Relaxed crystal structures

Ti4CuN2 (R-3m), relaxed in r2SCAN:
{"group": "R-3m", "cell": {"a": 2.979, "c": 33.898}, "sites": [["Cu", "3a", 0, 0, 0], ["Ti", "6c", 0, 0, 0.3951], ["Ti", "6c", 0, 0, 0.13], ["N", "6c", 0, 0, 0.238]]}
